Relaxed structures from a DFT study of the aqueous cleavage of the Si-O bond of Si(OH)3-OAl(OH)3⁻ (a cluster model of a silicate of Al) by acid hydrolysis with H3O⁺; 3 further explicit waters

They can include metastable forms and fragments. Learned potentials proposed many of the starting structures.

The reactants' complex (1 Al, 15 H, 11 O and 1 Si atoms, singlet), relaxed in B3LYP-D4 in a continuum of water:
28
pbc="F F F"
O -0.182 0.508 1.523
Al -1.397 -0.016 0.228
O -2.179 1.448 -0.329
O -2.368 -1.287 0.932
O -0.47 -0.694 -1.072
Si 0.952 -0.669 -1.822
O 1.152 0.718 -2.677
O 2.193 -0.86 -0.768
O 1.114 -1.912 -2.895
O 1.176 2.62 0.864
O -0.663 -3.28 1.654
O 1.406 -1.573 1.779
O -0.174 2.812 -1.492
H 0.476 -0.214 1.759
H -2.737 1.949 0.281
H -2.992 -1.068 1.638
H 0.706 1.521 -2.313
H 1.976 -1.161 0.145
H 0.557 -1.894 -3.687
H 1.02 3.387 1.437
H 0.353 1.349 1.323
H 0.751 2.845 -0.002
H -1.347 -2.61 1.385
H -0.612 -3.902 0.912
H 0.719 -2.296 1.77
H 2.003 -1.758 2.52
H -0.422 3.618 -1.969
H -1.014 2.419 -1.127

The products' complex (1 Al, 15 H, 11 O and 1 Si atoms, singlet), relaxed in B3LYP-D4 in a continuum of water:
28
pbc="F F F"
O 1.404 -3.638 -0.579
Al 0.586 -2.135 -0.281
O 0.446 -1.538 1.359
O -1.17 -2.354 -0.808
O 1.329 -0.858 -1.248
Si 1.414 1.822 1.162
O 2.413 1.273 -0.01
O 2.064 3.147 1.87
O -0.052 2.185 0.5
O -2.569 -0.273 -0.897
O 1.236 0.763 2.386
O -0.436 1.093 -1.943
O -2.299 0.929 1.541
H 1.132 -4.427 -0.093
H -0.179 -1.984 1.948
H -1.365 -2.913 -1.578
H 2.098 0.466 -0.5
H 2.143 3.958 1.346
H -0.201 1.905 -0.441
H -2.577 0.126 0.012
H -1.948 0.304 -1.399
H -1.798 -1.51 -0.839
H 0.938 -0.143 2.078
H 1.884 -1.144 -1.988
H 0.23 0.363 -1.845
H -0.237 1.544 -2.777
H -2.979 1.586 1.753
H -1.509 1.454 1.271

An intermediate (1 Al, 15 H, 11 O and 1 Si atoms, singlet), relaxed in B3LYP-D4 in a continuum of water:
28
pbc="F F F"
O -1.812 -1.241 1.893
Al -0.649 0.042 1.596
O 0.976 -0.375 2.099
O -1.088 1.637 2.17
O -0.498 0.059 -0.228
Si -0.678 -1.191 -1.48
O -1.478 -0.231 -2.568
O 0.921 -1.476 -1.728
O -1.552 -2.249 -0.581
O 1.18 1.914 -0.885
O 0.563 3.551 1.209
O -0.874 -2.567 -3.001
O 2.647 -0.267 0.025
H -2.72 -0.995 2.117
H 1.24 -0.286 3.024
H -2.01 1.919 2.086
H -1.764 0.625 -2.216
H 1.56 -1.061 -1.097
H -1.757 -1.969 0.351
H 1.062 2.568 -0.149
H 0.104 0.829 -0.531
H 1.946 1.361 -0.623
H -0.048 2.886 1.628
H 1.269 3.692 1.858
H -1.793 -2.801 -3.216
H -0.422 -3.409 -2.824
H 3.53 -0.63 0.187
H 2.144 -0.334 0.884

An intermediate (1 Al, 15 H, 11 O and 1 Si atoms, singlet), relaxed in B3LYP-D4 in a continuum of water:
28
pbc="F F F"
O -0.235 0.145 -2.331
Al -1.196 -0.783 -1.143
O -2.621 0.222 -0.844
O -1.689 -2.385 -1.619
O -0.214 -0.727 0.371
Si 1.55 -1.26 0.615
O 3.197 -1.776 0.725
O 1.321 -2.073 -0.832
O 1.933 0.406 0.589
O 0.693 2.016 -1
O 1.152 -1.909 2.11
O -1.057 0.957 2.282
O -1.635 2.512 0.093
H -0.657 0.381 -3.17
H -3.327 -0.141 -0.292
H -0.987 -3.046 -1.684
H 3.59 -1.697 1.605
H 2.102 -2.553 -1.138
H 2.885 0.574 0.656
H -0.151 2.338 -0.542
H 1.207 1.456 -0.317
H 0.328 1.274 -1.682
H 0.223 -1.827 2.365
H -0.542 -0.112 1.083
H -1.28 1.705 1.683
H -0.307 1.27 2.811
H -2.155 3.305 -0.104
H -2.129 1.727 -0.29
